Relaxed structures: amorphous Si78Zr22 oxynitride with 28% N

A learned potential made each cell by melting and quenching, and DFT then relaxed it at 0 K.

A cell of the glass, with its volume free (N18O47Si29Zr8), relaxed in r2SCAN+rVV10:
102
Lattice="11.0745 0 0 0 11.0745 0 0 0 11.0745" pbc="T T T"
Zr 9.472 5.936 0.116
O 9.206 3.818 0.237
Si 9.831 2.255 0.361
Si 1.806 2.459 0.354
N 0.74 5.641 0.395
O 5.668 0.402 0.532
O 6.336 3.567 0.642
O 2.722 8.991 0.56
O 8.556 1.331 0.803
O 2.594 1.143 0.874
Si 8.833 9.228 1.228
O 7.256 9.615 1.182
N 9.009 7.539 1.427
O 1.676 3.445 1.749
Si 1.695 5.119 1.685
O 7.678 5.564 1.773
O 3.184 5.747 1.81
Zr 2.905 10.455 1.807
Si 6.203 10.659 1.83
O 10.433 2.263 1.994
Si 6.668 4.288 2.022
N 9.671 10.076 2.393
N 4.795 9.912 2.485
Si 7.867 7.009 2.573
Zr 8.916 0.934 2.828
O 5.453 5 2.83
O 6.516 7.85 2.824
O 6.989 0.432 2.953
O 1.39 9.95 2.956
O 7.452 3.323 3.058
O 1.058 5.357 3.185
Si 4.121 5.822 3.167
Si 5.268 8.635 3.51
Si 10.926 9.938 3.506
Zr 11.069 3.301 3.595
O 4.212 7.394 3.59
O 9.847 4.872 3.778
O 8.34 6.898 4.104
O 10.605 0.295 4.194
N 9.417 2.372 4.504
N 3.313 5.07 4.481
Si 7.974 3.238 4.61
O 10.667 8.809 4.644
Si 1.724 5.626 4.681
Si 9.123 5.76 4.925
O 5.544 9.37 4.945
O 1.12 2.297 5.045
O 1.466 7.138 5.1
O 6.878 2.275 5.312
N 8.084 4.617 5.619
O 0.95 4.621 5.701
Si 0.103 7.751 5.734
O 10.082 6.576 5.949
Zr 10.442 1.213 6.035
O 5.507 4.689 6.046
Si 3.913 4.75 6.065
Si 1.488 3.18 6.424
Si 5.382 10.053 6.401
O 0.736 10.892 6.569
O 5.974 0.46 6.777
Si 7.082 1.696 6.815
O 3.794 10.22 6.825
N 3.111 3.453 6.871
Si 6.911 4.618 6.875
O 3.47 6.121 6.858
N 8.607 0.933 7.061
O 0.45 8.357 7.195
O 6.025 8.932 7.396
N 0.356 2.502 7.506
O 7.14 6.046 7.656
N 6.923 3.17 7.829
Si 0.488 9.891 7.757
Si 3.411 10.698 8.339
Si 3.678 6.178 8.455
O 3.102 1.159 8.584
N 10.037 10.159 8.55
Si 8.86 0.462 8.693
O 1.952 9.876 8.706
Zr 3.932 2.975 8.846
O 4.583 4.93 8.911
Si 5.366 8.651 8.866
N 3.963 7.736 8.957
Si 10.849 2.736 9.079
Si 7.577 6.666 9.091
O 2.144 6.04 9.195
O 11.04 4.409 9.259
O 7.406 0.066 9.418
N 9.269 2.026 9.45
N 4.783 10.242 9.356
N 9.116 7.251 9.47
O 5.576 1.92 9.641
O 6.52 7.792 9.627
Si 9.845 8.79 9.633
Si 5.882 0.343 10.002
Zr 7.43 3.233 10.021
Si 1.337 4.865 10.049
O 7.679 5.299 10.024
Zr 2.178 8.128 10.033
O 0.268 8.3 10.011
N 2.473 3.57 10.271
N 0.312 2.121 10.665
O 9.315 9.678 10.849

A cell of the glass, with its volume free (N18O47Si29Zr8), relaxed in r2SCAN+rVV10:
102
Lattice="11.0145 0 0 0 11.0145 0 0 0 11.0145" pbc="T T T"
Si 8.447 3.977 0.131
Si 2.851 4.025 0.248
O 6.885 4.491 0.211
O 0.032 9.291 0.227
O 2.604 2.366 0.403
O 8.38 2.41 0.435
Si 8.743 0.83 0.453
O 4.895 9.639 0.92
N 2.228 5.539 0.997
N 6.754 7.043 1.057
O 7.56 10.964 1.14
Zr 0.054 5.273 1.196
O 10.039 0.773 1.457
O 4.156 4.288 1.494
O 8.776 5.002 1.489
O 5.271 1.271 1.642
O 0.109 3.299 1.617
Si 7.092 5.456 1.589
Zr 0.668 10.185 1.949
Si 6.496 0.394 2.274
Si 3.334 5.554 2.273
Si 10.821 1.949 2.417
Zr 5.738 8.302 2.414
O 2.341 9.212 2.447
O 1.015 0.978 2.823
N 4.058 7.067 2.804
Zr 5.372 3.042 2.92
N 6.285 4.998 2.999
O 0.289 5.991 3.042
O 7.223 1.599 3.174
N 6.005 10.208 3.299
O 3.577 2.694 3.41
O 10.524 9.338 3.351
O 9.746 2.317 3.58
Si 2.984 8.271 3.56
N 2.738 5.087 3.838
Si 8.528 1.503 4.249
Si 1.268 6.038 4.334
O 6.415 7.564 4.414
O 1.901 7.547 4.494
O 4.061 9.038 4.504
O 9.001 0.011 4.588
Zr 5.17 5.853 4.586
Si 3.258 3.661 4.79
Si 9.813 9.621 4.766
Si 5.143 10.267 4.789
N 5.068 3.722 5.042
O 8.664 8.557 5.205
O 4.362 0.483 5.443
O 7.859 2.205 5.486
O 2.304 2.569 5.494
Si 7.136 8.422 5.672
N 0.59 5.653 5.835
O 6.276 9.784 5.847
O 10.895 9.536 5.987
O 3.034 4.698 6.234
O 9.142 4.238 6.327
O 1.021 0.796 6.505
Zr 2.931 1.242 6.7
Si 5.575 3.973 6.7
N 5.47 5.67 6.67
Si 8.383 2.864 6.888
Si 10.359 5.096 6.88
Si 1.744 5.117 7.064
O 6.957 7.733 7.116
Si 0.749 10.35 7.068
O 2.42 9.886 7.177
O 6.95 3.482 7.404
O 4.522 2.988 7.552
N 9.25 1.855 7.819
N 0.481 4.168 7.819
Si 5.67 6.935 7.753
O 4.319 7.961 7.782
O 9.858 6.272 7.929
O 2.229 6.172 8.186
Si 3.293 9.113 8.351
N 0.077 10.501 8.63
Si 10.034 0.928 8.894
N 2.821 1.695 8.917
Si 4.148 2.767 9.122
O 6.091 6.374 9.228
O 1.907 8.664 9.291
Si 0.077 3.64 9.376
N 4.175 10.057 9.439
Si 9.812 6.219 9.561
N 0.106 1.998 9.791
O 3.792 4.178 9.899
O 9.037 0.25 10.029
O 5.188 1.916 10.027
N 9.649 4.47 10.022
O 8.508 7.028 10.025
Si 0.898 9.849 10.008
Zr 2.1 6.628 10.074
O 6.397 8.707 10.062
Si 1.683 1.547 10.195
O 1.316 4.239 10.331
Si 6.96 7.217 10.347
N 0.107 6.636 10.538
Si 4.828 8.875 10.469
O 3.912 7.555 10.625
Zr 4.081 0.529 10.946
N 1.858 11.013 10.887

A cell of the glass, with its volume free (N18O47Si29Zr8), relaxed in r2SCAN+rVV10:
102
Lattice="10.8725 0 0 0 10.8725 0 0 0 10.8725" pbc="T T T"
O 2.958 9.26 0.136
O 0.317 9.693 0.174
N 4.392 7.077 0.313
O 6.544 2.429 0.481
O 10.787 2.715 0.634
Si 9.154 2.648 0.736
Si 1.413 8.603 0.664
Si 3.851 10.668 0.811
Si 7.992 7.506 0.974
N 9.679 7.168 1.11
Zr 6.752 0.261 1.168
Si 1.432 1.502 1.197
Zr 6.55 4.355 1.445
N 8.716 1.141 1.468
O 4.432 4.222 1.497
O 2.708 0.495 1.609
O 7.314 8.892 1.551
O 5 9.882 1.646
O 8.617 3.889 1.696
O 7.064 6.378 1.729
O 2.133 2.865 1.753
O 0.436 0.586 2.057
Zr 5.243 7.823 2.133
N 1.149 8.099 2.243
Si 3.33 3.611 2.532
Si 10.581 7.2 2.61
Si 9.885 0.943 2.67
O 6.118 0.975 2.902
O 0.201 5.676 3.038
O 3.631 8.45 3.193
O 2.696 4.841 3.336
O 10.231 2.309 3.518
O 6.742 3.536 3.477
O 4.12 2.682 3.609
O 5.283 6.422 3.572
Si 2.119 8.305 3.658
O 9.604 10.662 3.791
Zr 8.833 3.683 3.98
N 9.825 7.975 4
Si 6.511 2.004 4.06
Si 1.435 5.421 4.142
N 1.304 9.654 4.371
O 8.036 1.719 4.483
O 1.838 6.954 4.573
Si 10.477 9.48 4.593
O 3.37 0.534 4.77
N 9.224 5.452 5.023
O 7.222 7.333 5.013
Si 4.027 1.964 5.082
Si 5.799 6.503 5.088
Si 8.832 7.077 5.147
N 0.986 4.352 5.414
Si 2.026 10.792 5.419
N 5.691 1.88 5.582
Zr 9.541 1.159 5.759
O 1.114 1.335 5.766
O 5.99 5.038 5.773
O 4.659 7.249 6.029
N 9.559 3.132 6.085
Si 10.264 4.638 6.131
O 10.265 10.075 6.084
Si 1.605 2.949 6.294
N 3.303 2.927 6.253
O 9.289 7.617 6.62
O 2.599 9.891 6.633
N 7.995 0.729 7.128
Si 6.404 1.356 7.124
Zr 5.005 3.965 7.097
O 1.011 7.801 7.333
O 10.53 5.515 7.485
Si 4.613 7.022 7.642
Si 10.434 7.137 7.647
O 5.362 0.228 7.767
O 1.009 2.996 7.803
Si 2.119 8.89 7.794
O 6.187 7.307 8.062
N 4.275 5.456 8.216
N 6.284 2.718 8.255
N 3.494 8.096 8.488
O 8.019 9.248 8.546
Si 8.377 10.824 8.593
O 1.448 9.948 8.806
O 9.924 0.216 9.107
Si 6.909 8.244 9.148
O 10.024 7.455 9.177
Si 5.56 10.841 9.371
N 7.204 0.58 9.736
Zr 0.754 3.526 9.715
Si 7.063 2.376 9.764
N 5.611 9.179 9.803
Si 0.473 10.717 9.796
O 8.631 2.874 10.039
Si 4.127 8.322 10.076
O 2.499 4.096 10.157
O 10.605 5.129 10.26
Zr 4.194 5.175 10.329
O 7.622 7.351 10.278
O 1.292 1.175 10.369
O 6.113 4.722 10.43
Si 10.548 6.696 10.517
N 4.653 0.688 10.558
O 1.235 7.26 10.64

A cell of the glass, with its volume free (N18O47Si29Zr8), relaxed in r2SCAN+rVV10:
102
Lattice="11.0821 0 0 0 11.0821 0 0 0 11.0821" pbc="T T T"
Zr 2.589 1.328 0.201
Si 2.231 5.888 0.298
O 6.713 2.748 0.443
O 6.262 8.44 0.405
Si 1.765 8.693 0.411
O 9.559 10.396 0.556
Si 10.203 0.786 0.745
Zr 7.919 6.803 0.761
O 0.708 0.966 0.896
O 3.471 2.905 0.888
Si 9.849 8.814 0.896
O 0.707 5.692 0.967
N 3.66 5.922 1.138
Zr 4.912 4.215 1.21
O 3.82 0.215 1.31
N 3.131 8.656 1.378
N 0.393 8.869 1.449
Zr 8.242 3.472 1.625
O 6.252 6.005 1.571
Zr 4.785 7.471 1.74
O 8.655 8.287 1.879
O 9.44 1.622 2.054
O 8.894 5.467 2.161
Si 3.376 10.08 2.266
O 6.533 3.618 2.692
Si 0.565 9.48 3.017
N 1.915 10.511 3.043
O 4.524 9.492 3.304
O 0.487 1.985 3.498
O 3.692 4.365 3.534
O 10.318 10.43 3.479
O 3.08 1.683 3.64
Si 9.972 2.034 3.748
N 9.063 3.479 3.724
Si 9.1 5.226 3.801
O 4.221 6.969 3.759
Si 1.669 0.906 3.868
O 1.736 6.199 3.944
N 0.176 8.404 4.3
Si 3.234 5.754 4.358
Si 3.643 2.955 4.452
O 7.684 5.576 4.531
O 10.334 5.887 4.551
Si 4.471 8.452 4.616
Zr 6.887 3.767 4.737
O 6.054 8.248 4.794
O 8.499 8.84 4.774
Si 9.98 9.429 4.777
Si 0.542 6.841 4.855
O 5.134 2.815 5.006
O 9.629 1.328 5.192
O 1.244 0.352 5.314
O 2.501 3.207 5.582
Si 7.237 8.673 5.759
N 3.447 8.62 5.859
N 3.434 5.597 6.017
O 10.115 10.102 6.263
O 7.74 3.205 6.379
O 0.923 6.959 6.418
O 6.832 10.024 6.553
Si 9.8 0.569 6.676
O 3.403 1.112 6.749
Si 2.929 4.178 6.825
O 7.51 7.525 6.828
Zr 1.803 0.077 7.119
Zr 2.748 7.351 7.203
N 8.347 0.864 7.582
O 1.565 4.4 7.699
O 6.082 5.389 7.722
N 11.05 0.967 7.806
Si 8.144 2.569 7.776
Si 6.94 10.993 7.848
O 5.683 0.927 7.924
N 4.095 3.445 7.937
Si 4.232 1.677 8.034
Si 7.196 6.518 8.015
O 2.409 9.474 8.166
O 8.588 5.78 8.302
N 9.573 3.245 8.446
O 3.796 6.192 8.575
Si 4.795 4.915 8.692
O 7.007 2.889 8.872
Si 10.594 2.019 9.073
O 6.957 10.05 9.208
N 3.356 0.774 9.296
Si 1.175 4.293 9.258
Si 9.345 4.745 9.282
O 6.716 7.412 9.318
Si 3.23 10.134 9.424
O 0.913 2.7 9.645
N 10.908 5.281 9.601
O 4.544 9.198 9.628
Si 6.117 8.834 9.905
Si 6.858 3.727 10.225
N 5.407 4.562 10.235
O 2.364 4.706 10.252
O 9.789 1.564 10.453
N 1.611 7.325 10.497
O 2.065 10.074 10.599
N 8.301 4.62 10.694
Si 0.033 6.554 10.739
N 9.759 7.537 10.825
